Relaxed surfaces of BaZnC2O6 (R3)

Miller indices refer to the conventional cell with roughly a = 5.0 Å, c = 16.8 Å. A slab's termination, or an adsorbate's site, needn't be the most stable one. Unless it was free, the lattice is the bulk crystal's, which may come from another functional.

A (10-14) slab (4 Ba, 8 C, 24 O and 4 Zn atoms), relaxed in r2SCAN+rVV10 with the first 18 atoms held:
40
Lattice="4.9961 0 0 0 8.0466 0 0 0 26.8115" pbc="T T F"
O 3.356 7.068 11.359
Ba 0 1.97 11.77
C 2.498 3.981 11.771
Zn 0 5.92 11.845
O 1.239 7.566 11.843
C 2.498 7.735 12.048
O 3.656 4.343 12.197
O 1.438 4.463 12.314
O 2.899 0.585 12.879
O 4.899 6.128 13.933
O 0.858 2.124 14.375
Ba 2.498 5.072 14.786
C 0 7.083 14.788
Zn 2.498 0.976 14.862
O 3.737 2.622 14.859
C 0 2.79 15.064
O 1.158 7.445 15.213
O 3.936 7.565 15.33
O 4.975 7.883 7.918
O 0.891 3.967 8.29
C 4.985 0.871 8.654
O 3.752 4.473 8.759
Ba 2.49 6.953 8.815
O 3.865 1.415 9.036
Zn 2.464 2.918 8.963
C 0.027 4.614 8.974
O 1.107 1.302 9.156
O 0.413 5.493 9.845
O 2.409 2.992 10.946
O 0.394 3.72 15.85
O 2.203 1.334 16.882
O 3.113 5.106 17.419
C 2.432 2.214 17.809
Zn 4.903 3.961 17.794
Ba 0.001 0.082 17.885
O 0.987 5.6 17.987
C 2.272 5.874 18.036
O 3.67 2.446 18.128
O 1.457 2.71 18.457
O 2.622 6.949 18.604
